Relaxed structures from a DFT study of HCOO adsorbed on Mo(110)

They can include metastable forms and reference structures, such as a clean host or a free molecule. Learned potentials proposed many of the starting structures, and made any amorphous part.

A slab (CHMo64O2), relaxed in rev-vdW-DF2 with the first 32 atoms held:
68
Lattice="10.9074 0 0 -3.6358 10.2836 0 0 0 22.5" pbc="T T F"
Mo 0 0 6
Mo 2.727 0 6
Mo 5.454 0 6
Mo 8.181 0 6
Mo -0.909 2.571 6
Mo 1.818 2.571 6
Mo 4.545 2.571 6
Mo 7.272 2.571 6
Mo -1.818 5.142 6
Mo 0.909 5.142 6
Mo 3.636 5.142 6
Mo 6.363 5.142 6
Mo -2.727 7.713 6
Mo 0 7.713 6
Mo 2.727 7.713 6
Mo 5.454 7.713 6
Mo 0.909 1.285 8.226
Mo 3.636 1.285 8.226
Mo 6.363 1.285 8.226
Mo 9.089 1.285 8.226
Mo 0 3.856 8.226
Mo 2.727 3.856 8.226
Mo 5.454 3.856 8.226
Mo 8.181 3.856 8.226
Mo -0.909 6.427 8.226
Mo 1.818 6.427 8.226
Mo 4.545 6.427 8.226
Mo 7.272 6.427 8.226
Mo -1.818 8.998 8.226
Mo 0.909 8.998 8.226
Mo 3.636 8.998 8.226
Mo 6.363 8.998 8.226
Mo 1.795 2.543 10.416
Mo -1.818 5.143 10.44
Mo 5.461 7.743 10.44
Mo 0 0 10.458
Mo 5.457 -0.001 10.461
Mo 8.175 0.01 10.463
Mo 4.532 2.57 10.473
Mo 7.254 2.584 10.464
Mo 9.988 2.573 10.463
Mo 0.922 5.134 10.479
Mo 3.639 5.139 10.497
Mo 6.351 5.147 10.477
Mo -2.719 7.715 10.464
Mo 0.021 7.704 10.464
Mo 2.733 7.707 10.475
Mo -0.9 10.276 10.468
Mo 3.644 1.248 12.605
Mo 0.913 1.271 12.579
Mo 6.339 1.316 12.595
Mo 9.095 1.279 12.597
Mo 2.699 3.745 12.613
Mo -0.072 3.838 12.57
Mo 8.153 3.886 12.603
Mo -0.866 6.419 12.6
Mo 7.348 6.452 12.568
Mo 4.584 6.559 12.608
Mo -1.822 9.01 12.602
Mo 0.945 8.971 12.603
Mo 3.65 9.01 12.614
Mo 6.364 9.027 12.594
Mo 5.497 3.905 12.71
Mo 1.804 6.427 12.696
O 2.494 5.099 14.269
O 4.835 5.195 14.29
C 3.686 4.479 14.511
H 3.699 3.889 15.435

A slab (CHMo64O2), relaxed in rev-vdW-DF2 with the first 32 atoms held:
68
Lattice="10.9074 0 0 -3.6358 10.2836 0 0 0 22.5" pbc="T T F"
Mo 0 0 6
Mo 2.727 0 6
Mo 5.454 0 6
Mo 8.181 0 6
Mo -0.909 2.571 6
Mo 1.818 2.571 6
Mo 4.545 2.571 6
Mo 7.272 2.571 6
Mo -1.818 5.142 6
Mo 0.909 5.142 6
Mo 3.636 5.142 6
Mo 6.363 5.142 6
Mo -2.727 7.713 6
Mo 0 7.713 6
Mo 2.727 7.713 6
Mo 5.454 7.713 6
Mo 0.909 1.285 8.226
Mo 3.636 1.285 8.226
Mo 6.363 1.285 8.226
Mo 9.089 1.285 8.226
Mo 0 3.856 8.226
Mo 2.727 3.856 8.226
Mo 5.454 3.856 8.226
Mo 8.181 3.856 8.226
Mo -0.909 6.427 8.226
Mo 1.818 6.427 8.226
Mo 4.545 6.427 8.226
Mo 7.272 6.427 8.226
Mo -1.818 8.998 8.226
Mo 0.909 8.998 8.226
Mo 3.636 8.998 8.226
Mo 6.363 8.998 8.226
Mo 1.818 2.572 10.44
Mo -1.811 5.172 10.44
Mo 1.795 10.255 10.416
Mo 2.716 0.002 10.463
Mo 8.168 -0.001 10.474
Mo 10.89 0.013 10.464
Mo 4.558 2.563 10.479
Mo 7.275 2.568 10.497
Mo 9.987 2.576 10.478
Mo 0.917 5.144 10.464
Mo 3.656 5.133 10.464
Mo 6.369 5.136 10.476
Mo 0 7.713 10.458
Mo 2.736 7.705 10.468
Mo 5.457 7.712 10.461
Mo 8.175 7.722 10.463
Mo 6.334 1.175 12.614
Mo 0.881 1.315 12.602
Mo 3.564 1.267 12.57
Mo 2.769 3.848 12.6
Mo 0.076 3.881 12.568
Mo 8.22 3.987 12.609
Mo 1.814 6.439 12.602
Mo 4.581 6.4 12.603
Mo 7.285 6.438 12.614
Mo -0.908 6.456 12.594
Mo -1.813 8.991 12.597
Mo 0.912 8.983 12.579
Mo 3.644 8.961 12.605
Mo 6.339 9.028 12.595
Mo 9.133 1.334 12.709
Mo 5.44 3.856 12.696
O 6.128 2.53 14.27
O 8.47 2.624 14.29
C 7.32 1.908 14.511
H 7.334 1.317 15.435

A slab (CHMo64O2), relaxed in rev-vdW-DF2 with the first 32 atoms held:
68
Lattice="10.9074 0 0 -3.6358 10.2836 0 0 0 22.5" pbc="T T F"
Mo 0 0 6
Mo 2.727 0 6
Mo 5.454 0 6
Mo 8.181 0 6
Mo -0.909 2.571 6
Mo 1.818 2.571 6
Mo 4.545 2.571 6
Mo 7.272 2.571 6
Mo -1.818 5.142 6
Mo 0.909 5.142 6
Mo 3.636 5.142 6
Mo 6.363 5.142 6
Mo -2.727 7.713 6
Mo 0 7.713 6
Mo 2.727 7.713 6
Mo 5.454 7.713 6
Mo 0.909 1.285 8.226
Mo 3.636 1.285 8.226
Mo 6.363 1.285 8.226
Mo 9.089 1.285 8.226
Mo 0 3.856 8.226
Mo 2.727 3.856 8.226
Mo 5.454 3.856 8.226
Mo 8.181 3.856 8.226
Mo -0.909 6.427 8.226
Mo 1.818 6.427 8.226
Mo 4.545 6.427 8.226
Mo 7.272 6.427 8.226
Mo -1.818 8.998 8.226
Mo 0.909 8.998 8.226
Mo 3.636 8.998 8.226
Mo 6.363 8.998 8.226
Mo 10.902 0.001 10.447
Mo -0.907 2.572 10.448
Mo 7.287 2.602 10.417
Mo 2.723 0.005 10.472
Mo 5.443 0.005 10.507
Mo 1.816 2.572 10.453
Mo 4.557 2.573 10.498
Mo 0.914 5.14 10.457
Mo 3.637 5.14 10.466
Mo -1.814 5.151 10.463
Mo 6.353 5.15 10.46
Mo 0.01 7.704 10.465
Mo 2.726 7.713 10.464
Mo 5.446 7.715 10.461
Mo 8.18 7.709 10.469
Mo 4.549 10.279 10.451
Mo 6.492 1.241 12.638
Mo 0.916 1.273 12.605
Mo 9.071 1.28 12.596
Mo -0.012 3.862 12.596
Mo 2.659 3.871 12.59
Mo 8.191 3.865 12.565
Mo -0.905 6.426 12.602
Mo 4.551 6.38 12.608
Mo 7.256 6.399 12.598
Mo 1.793 6.468 12.617
Mo -1.865 8.972 12.567
Mo 3.675 8.957 12.621
Mo 6.348 8.994 12.596
Mo 3.463 1.272 12.716
Mo 5.409 3.863 12.65
Mo 0.981 8.969 12.67
O 5.138 2.115 14.071
O 4.255 0.042 14.308
C 5.413 0.786 14.493
H 5.855 0.716 15.496

A slab (CHMo64O2), relaxed in rev-vdW-DF2 with the first 32 atoms held:
68
Lattice="10.9074 0 0 -3.6358 10.2836 0 0 0 22.5" pbc="T T F"
Mo 0 0 6
Mo 2.727 0 6
Mo 5.454 0 6
Mo 8.181 0 6
Mo -0.909 2.571 6
Mo 1.818 2.571 6
Mo 4.545 2.571 6
Mo 7.272 2.571 6
Mo -1.818 5.142 6
Mo 0.909 5.142 6
Mo 3.636 5.142 6
Mo 6.363 5.142 6
Mo -2.727 7.713 6
Mo 0 7.713 6
Mo 2.727 7.713 6
Mo 5.454 7.713 6
Mo 0.909 1.285 8.226
Mo 3.636 1.285 8.226
Mo 6.363 1.285 8.226
Mo 9.089 1.285 8.226
Mo 0 3.856 8.226
Mo 2.727 3.856 8.226
Mo 5.454 3.856 8.226
Mo 8.181 3.856 8.226
Mo -0.909 6.427 8.226
Mo 1.818 6.427 8.226
Mo 4.545 6.427 8.226
Mo 7.272 6.427 8.226
Mo -1.818 8.998 8.226
Mo 0.909 8.998 8.226
Mo 3.636 8.998 8.226
Mo 6.363 8.998 8.226
Mo -1.804 5.147 10.448
Mo 5.451 7.717 10.448
Mo 1.809 10.265 10.435
Mo 2.722 0 10.469
Mo 8.17 0.011 10.454
Mo 10.898 0.011 10.468
Mo 1.823 2.573 10.459
Mo 4.567 2.555 10.502
Mo 7.27 2.578 10.481
Mo 9.994 2.576 10.463
Mo 0.915 5.138 10.457
Mo 3.642 5.131 10.452
Mo 6.372 5.138 10.481
Mo -2.728 7.72 10.468
Mo -0.003 7.711 10.463
Mo 2.729 7.705 10.455
Mo 0.897 1.29 12.594
Mo 3.592 1.28 12.594
Mo 9.05 1.317 12.629
Mo -0.015 3.855 12.596
Mo 2.754 3.852 12.608
Mo -0.904 6.423 12.595
Mo 1.828 6.412 12.584
Mo 4.572 6.418 12.603
Mo 7.282 6.503 12.572
Mo -1.809 8.994 12.608
Mo 0.879 8.97 12.585
Mo 3.625 8.988 12.58
Mo 6.344 9.034 12.595
Mo 6.378 1.144 12.728
Mo 8.237 3.871 12.659
Mo 5.425 3.963 12.662
O 6.926 3.715 14.287
C 7.246 2.369 14.516
O 6.17 1.566 14.661
H 8.027 2.234 15.279

A slab (CHMo64O2), relaxed in rev-vdW-DF2 with the first 32 atoms held:
68
Lattice="10.9074 0 0 -3.6358 10.2836 0 0 0 22.5" pbc="T T F"
Mo 0 0 6
Mo 2.727 0 6
Mo 5.454 0 6
Mo 8.181 0 6
Mo -0.909 2.571 6
Mo 1.818 2.571 6
Mo 4.545 2.571 6
Mo 7.272 2.571 6
Mo -1.818 5.142 6
Mo 0.909 5.142 6
Mo 3.636 5.142 6
Mo 6.363 5.142 6
Mo -2.727 7.713 6
Mo 0 7.713 6
Mo 2.727 7.713 6
Mo 5.454 7.713 6
Mo 0.909 1.285 8.226
Mo 3.636 1.285 8.226
Mo 6.363 1.285 8.226
Mo 9.089 1.285 8.226
Mo 0 3.856 8.226
Mo 2.727 3.856 8.226
Mo 5.454 3.856 8.226
Mo 8.181 3.856 8.226
Mo -0.909 6.427 8.226
Mo 1.818 6.427 8.226
Mo 4.545 6.427 8.226
Mo 7.272 6.427 8.226
Mo -1.818 8.998 8.226
Mo 0.909 8.998 8.226
Mo 3.636 8.998 8.226
Mo 6.363 8.998 8.226
Mo 7.261 2.567 10.447
Mo 0.92 5.146 10.447
Mo 0 0.001 10.458
Mo 2.724 0.004 10.46
Mo 1.801 2.582 10.462
Mo 4.542 2.571 10.457
Mo 9.983 2.588 10.488
Mo -1.803 5.125 10.488
Mo 3.639 5.141 10.457
Mo 6.38 5.131 10.462
Mo -2.727 7.712 10.458
Mo -0.002 7.715 10.465
Mo 2.727 7.714 10.466
Mo 5.457 7.709 10.46
Mo 1.818 10.282 10.466
Mo 4.546 10.281 10.465
Mo 9.072 1.244 12.565
Mo 0.903 1.268 12.59
Mo 3.633 1.285 12.595
Mo 6.338 1.268 12.59
Mo 5.473 3.839 12.582
Mo 2.707 3.874 12.582
Mo 1.842 6.444 12.591
Mo 4.548 6.427 12.595
Mo 7.277 6.445 12.59
Mo -0.891 6.469 12.564
Mo -1.822 9.006 12.6
Mo 0.909 9.009 12.604
Mo 3.636 8.987 12.604
Mo 6.367 8.99 12.6
Mo 0.054 3.84 12.723
Mo 8.128 3.873 12.722
O 8.43 3.735 14.803
O -0.247 3.972 14.805
C -1.363 3.852 15.396
H 9.544 3.849 16.499
